Relaxed crystal structures

ZrAgHg2 (P4/mmm), relaxed in PBE:
{"group": "P4/mmm", "cell": {"a": 4.792, "c": 3.698}, "sites": [["Zr", "1a", 0, 0, 0], ["Ag", "1c", 0.5, 0.5, 0], ["Hg", "2e", 0, 0.5, 0.5]]}

ZrHgCd2 (Cmcm), relaxed in PBE:
{"group": "Cmcm", "cell": {"a": 6.286, "b": 11.15, "c": 4.897}, "sites": [["Zr", "4c", 0, 0.3274, 0.25], ["Hg", "4c", 0, 0.8263, 0.25], ["Cd", "8g", 0.2503, 0.0777, 0.25]]}

ZrHgCdIn (Pmmm), relaxed in PBE:
{"group": "Pmmm", "cell": {"a": 4.358, "b": 4.545, "c": 4.4}, "sites": [["Zr", "1a", 0, 0, 0], ["Hg", "1f", 0.5, 0.5, 0], ["Cd", "1g", 0, 0.5, 0.5], ["In", "1d", 0.5, 0, 0.5]]}
